Relaxed structures: I41/amd Zr9S2(101) on R-3 ZnSnF6(01-12)

1 cell of Zr9S2(101) on 4 of ZnSnF6(01-12), with [010] along [2-1-10]; the film is strained by +2.2% and +1.8% in the plane and −1.6% along its normal. The learned potential PET-MAD placed the film on the substrate, for up to three pairs of terminations. DFT then relaxed up to 6 Å on each side of the interface, with the rest of the substrate held and the rest of the film rigid, and the same atoms of each slab alone.

The interface (120 F, 16 S, 20 Sn, 20 Zn and 72 Zr atoms), relaxed in r2SCAN+rVV10:
248
Lattice="-10.0001 0 0 -5 -10.9695 0 0 0 50.4" pbc="T T F"
F -11.791 -6.211 7.388
F -6.791 -6.211 7.388
F -6.791 -0.727 7.388
F -1.791 -0.727 7.388
F -13.511 -8.071 8.64
F -8.511 -8.071 8.64
F -8.511 -2.586 8.64
F -3.511 -2.586 8.64
F -14.153 -10.811 8.697
F -9.153 -10.811 8.697
F -9.153 -5.326 8.697
F -4.153 -5.326 8.697
Sn -12.523 -6.399 9.132
Sn -7.523 -6.399 9.132
Sn -7.523 -0.914 9.132
Sn -2.523 -0.914 9.132
Zn -9.989 -9.165 9.332
Zn -4.989 -9.165 9.332
Zn -9.989 -3.68 9.332
Zn -4.989 -3.68 9.332
F -11.631 -10.182 9.726
F -6.631 -10.182 9.726
F -10.963 -7.513 9.713
F -5.963 -7.513 9.713
F -11.631 -4.697 9.726
F -6.631 -4.697 9.726
F -5.963 -2.029 9.713
F -0.963 -2.029 9.713
F -8.174 -6.596 11.005
F -3.174 -6.596 11.005
F -8.174 -1.111 11.005
F -3.174 -1.111 11.005
F -14.212 -9.354 11.147
F -9.212 -9.354 11.147
F -9.212 -3.869 11.147
F -4.212 -3.869 11.147
F -11.593 -8.549 12.386
F -6.593 -8.549 12.386
F -10.874 -5.777 12.381
F -5.874 -5.777 12.381
F -6.593 -3.064 12.386
F -1.593 -3.064 12.386
F -5.874 -0.293 12.381
F -0.874 -0.293 12.381
Sn -10 -9.58 12.937
Sn -5 -9.58 12.937
Zn -12.5 -6.837 12.937
Zn -7.5 -6.837 12.937
Sn -10 -4.095 12.937
Sn -5 -4.095 12.937
Zn -7.5 -1.353 12.937
Zn -2.5 -1.353 12.937
F -13.391 -10.598 13.478
F -8.391 -10.598 13.478
F -9.13 -7.888 13.484
F -4.13 -7.888 13.484
F -8.391 -5.113 13.478
F -3.391 -5.113 13.478
F -9.13 -2.403 13.484
F -4.13 -2.403 13.484
F -10.739 -9.805 14.759
F -5.739 -9.805 14.759
F -11.761 -7.075 14.796
F -6.761 -7.075 14.796
F -10.739 -4.32 14.759
F -5.739 -4.32 14.759
F -6.761 -1.591 14.796
F -1.761 -1.591 14.796
F -13.37 -8.993 16.072
F -8.37 -8.993 16.072
F -9.109 -6.282 16.077
F -4.109 -6.282 16.077
F -8.37 -3.508 16.072
F -3.37 -3.508 16.072
F -9.109 -0.798 16.077
F -4.109 -0.798 16.077
Zn -10 -10.043 16.619
Zn -5 -10.043 16.619
Sn -12.5 -7.301 16.619
Sn -7.5 -7.301 16.619
Zn -10 -4.558 16.619
Zn -5 -4.558 16.619
Sn -7.5 -1.816 16.619
Sn -2.5 -1.816 16.619
F -10.891 -8.319 17.16
F -5.891 -8.319 17.16
F -11.63 -5.609 17.166
F -6.63 -5.609 17.166
F -10.891 -2.834 17.16
F -5.891 -2.834 17.16
F -6.63 -0.124 17.166
F -1.63 -0.124 17.166
F -13.239 -7.526 18.441
F -8.239 -7.526 18.441
F -8.239 -2.041 18.441
F -3.239 -2.041 18.441
F -14.261 -10.281 18.478
F -9.261 -10.281 18.478
F -9.261 -4.796 18.478
F -4.261 -4.796 18.478
F -11.609 -9.488 19.759
F -6.609 -9.488 19.759
F -10.87 -6.714 19.754
F -5.87 -6.714 19.754
F -11.609 -4.003 19.759
F -6.609 -4.003 19.759
F -5.87 -1.229 19.754
F -0.87 -1.229 19.754
Sn -10.019 -10.511 20.3
Sn -5.019 -10.52 20.259
Zn -12.472 -7.721 20.263
Sn -9.983 -5.024 20.288
Sn -5.017 -5.014 20.284
Zn -7.52 -2.27 20.329
Zn -2.455 -2.277 20.315
Zn -7.494 -7.794 20.362
F -9.202 -3.271 20.702
F -9.165 -8.819 20.826
F -8.36 -6.047 20.838
F -3.428 -6.036 20.836
F -4.089 -3.346 20.838
F -8.35 -0.448 20.788
F -3.467 -0.6 20.882
F -4.156 -8.839 20.966
F -5.841 -10.803 21.993
F -10.557 -5.41 22.118
F -6.653 -2.351 22.062
F -10.675 -10.534 22.235
F -6.904 -8.158 22.228
F -12.01 -7.913 22.156
F -5.581 -5.117 22.193
F -2.014 -2.308 22.322
F -8.314 -4.234 22.994
F -9.25 -1.768 22.97
Sn -13.314 -9.034 23.307
F -8.185 -10.388 23.543
F -4.68 -7.473 23.59
Zn -9.18 -5.852 23.639
F -9.459 -7.875 23.744
Sn -3.747 -2.582 23.656
Zn -0.833 -1.011 23.722
Zn -9.95 -9.829 24.003
Sn -7.605 -2.552 23.972
Zn -5.312 -5.682 24.094
F -7.228 -6.195 24.189
F -5.571 -10.139 24.294
Sn -7.089 -8.596 24.273
F -3.402 -4.965 24.398
F -10.731 -5.157 24.645
F -2.211 -1.843 24.834
F -12.272 -7.549 24.853
F -4.859 -1.082 25.101
F -11.451 -10.024 25.314
F -5.663 -4.242 25.402
F -8.561 -4.13 25.545
F -9.62 -1.313 25.509
F -9.148 -9.806 26.133
Zr -12.099 -5.645 26.079
F -14.063 -9.567 26.19
F -2.716 -3.77 26.696
Zr -12.224 -8.492 26.83
S -9.947 -6.99 26.839
S -4.381 -6.791 26.852
Zr -5.45 -0.355 27.034
Zr -8.698 -0.475 27.145
F -6.93 -9.786 27.179
Zr -8.844 -4.673 27.458
Zr -5.335 -4.454 27.511
Zr -8.814 -8.924 28.125
Zr -5.214 -8.94 28.24
S -9.718 -2.45 28.433
S -4.423 -2.274 28.446
Zr -2.067 -0.646 28.548
Zr -2.071 -3.769 28.827
Zr -7.061 -2.291 29.17
Zr -10.662 -6.526 29.317
Zr -3.537 -6.548 29.343
Zr -12.048 -9.887 29.359
Zr -7.025 -5.811 29.715
Zr -9.6 -0.566 30.29
Zr -4.539 -0.484 30.307
S -4.322 -8.915 30.638
S -9.77 -8.848 30.568
Zr -4.767 -3.837 30.634
Zr -9.333 -3.888 30.651
Zr -7.053 -9.411 30.955
Zr -2.066 -1.464 31.747
Zr -12.054 -5.284 31.84
Zr -12.047 -8.328 31.948
Zr -8.901 -6.804 31.891
Zr -5.197 -6.803 31.888
Zr -7.053 -1.167 31.98
Zr -7.046 -4.242 32.763
Zr -9.363 -9.802 33.117
Zr -4.729 -9.807 33.116
S -9.765 -4.731 33.158
S -4.33 -4.73 33.157
Zr -9.551 -2.159 33.415
Zr -4.546 -2.155 33.405
Zr -7.053 -7.891 34.047
Zr -10.614 -7.053 34.475
Zr -3.484 -7.054 34.474
Zr -2.048 -3.767 34.463
Zr -2.049 -0.418 34.673
Zr -12.05 -9.919 34.934
Zr -7.043 -2.056 35.313
S -9.342 -0.393 35.292
S -4.757 -0.391 35.287
Zr -8.73 -4.79 35.581
Zr -5.363 -4.79 35.579
Zr -8.907 -9.066 36.172
Zr -5.19 -9.063 36.169
Zr -10.361 -2.387 36.765
Zr -3.742 -2.387 36.761
Zr -12.052 -5.118 37.032
S -9.759 -6.776 37.059
S -4.338 -6.778 37.058
Zr -12.047 -8.222 37.412
Zr -7.049 -6.757 37.686
Zr -7.048 -3.408 37.887
Zr -8.484 -0.117 37.871
Zr -5.607 -0.116 37.873
Zr -7.048 -10.149 38.384
Zr -9.546 -4.995 38.941
Zr -4.549 -4.996 38.94
S -9.329 -2.409 39.174
S -4.767 -2.409 39.174
Zr -9.352 -8.294 39.26
Zr -4.747 -8.293 39.26
Zr -2.048 -2.916 39.621
Zr -12.05 -6.199 40.188
Zr -12.049 -9.741 40.357
Zr -7.046 -1.722 40.508
Zr -3.946 -0.324 40.529
Zr -0.153 -0.321 40.522
Zr -7.045 -5.685 40.558
Zr -7.045 -8.801 41.316
Zr -9.545 -3.243 41.681
Zr -4.551 -3.249 41.681
S -9.725 -9.12 41.799
S -4.374 -9.119 41.798
Zr -9.525 -6.524 41.853
Zr -4.574 -6.521 41.852
Zr -2.046 -1.681 42.48
Zr -12.046 -4.612 42.555
Zr -12.044 -8.164 42.726
Zr -8.419 -0.33 42.885
Zr -5.684 -0.328 42.89

The strained slab of I41/amd Zr9S2(101) alone (16 S and 72 Zr atoms), relaxed in r2SCAN+rVV10:
88
Lattice="-10.0001 0 0 -5 -10.9695 0 0 0 30.24" pbc="T T F"
S -9.998 -6.523 7.046
S -4.182 -6.524 7.043
Zr -12.09 -5.059 7.073
Zr -12.091 -8.109 7.192
Zr -13.684 -10.889 7.498
Zr -10.494 -10.891 7.5
Zr -9.019 -4.238 7.929
Zr -5.165 -4.237 7.921
Zr -8.98 -8.524 8.491
Zr -5.203 -8.527 8.487
Zr -2.083 -0.067 8.675
S -9.727 -1.933 8.803
S -4.454 -1.938 8.805
Zr -2.09 -3.299 9.353
Zr -7.088 -1.851 9.468
Zr -12.091 -9.497 9.718
Zr -10.64 -6.17 9.673
Zr -3.55 -6.168 9.67
Zr -7.089 -5.332 10.009
Zr -9.643 -0.122 10.635
Zr -4.537 -0.125 10.634
S -9.796 -8.487 10.959
S -4.387 -8.487 10.957
Zr -9.335 -3.42 11
Zr -4.844 -3.423 11.002
Zr -7.091 -8.997 11.218
Zr -2.086 -1.081 12.109
Zr -8.942 -6.398 12.239
Zr -5.238 -6.396 12.235
Zr -12.09 -4.852 12.181
Zr -12.088 -7.921 12.295
Zr -7.095 -0.761 12.328
Zr -7.087 -3.835 13.111
Zr -9.405 -9.395 13.464
Zr -4.771 -9.4 13.464
S -9.806 -4.324 13.506
S -4.371 -4.323 13.505
Zr -9.592 -1.752 13.763
Zr -4.587 -1.748 13.753
Zr -7.094 -7.484 14.394
Zr -10.655 -6.646 14.822
Zr -3.525 -6.647 14.821
Zr -2.09 -3.361 14.81
Zr -2.09 -0.011 15.021
Zr -12.092 -9.512 15.281
S -14.383 -10.956 15.64
S -9.798 -10.954 15.635
Zr -7.084 -1.649 15.661
Zr -8.771 -4.383 15.929
Zr -5.404 -4.383 15.926
Zr -8.948 -8.659 16.519
Zr -5.231 -8.656 16.516
Zr -10.402 -1.98 17.112
Zr -3.783 -1.98 17.109
S -9.801 -6.37 17.406
S -4.379 -6.371 17.406
Zr -12.093 -4.712 17.379
Zr -12.088 -7.815 17.759
Zr -7.09 -6.35 18.033
Zr -13.526 -10.68 18.219
Zr -10.649 -10.679 18.22
Zr -7.089 -3.001 18.234
Zr -7.089 -9.742 18.731
Zr -9.588 -4.588 19.289
Zr -4.591 -4.59 19.288
S -9.371 -2.002 19.522
S -4.809 -2.002 19.521
Zr -9.393 -7.887 19.608
Zr -4.788 -7.887 19.607
Zr -2.089 -2.509 19.968
Zr -12.091 -5.792 20.535
Zr -12.09 -9.334 20.704
Zr -8.988 -10.887 20.877
Zr -5.194 -10.884 20.87
Zr -7.086 -5.278 20.905
Zr -7.088 -1.315 20.856
Zr -7.087 -8.394 21.663
Zr -9.587 -2.837 22.029
Zr -4.593 -2.843 22.028
S -9.766 -8.713 22.146
S -4.415 -8.712 22.146
Zr -9.566 -6.118 22.2
Zr -4.615 -6.114 22.2
Zr -2.088 -1.274 22.828
Zr -2.087 -4.205 22.902
Zr -12.086 -7.757 23.074
Zr -13.46 -10.893 23.233
Zr -10.725 -10.891 23.237
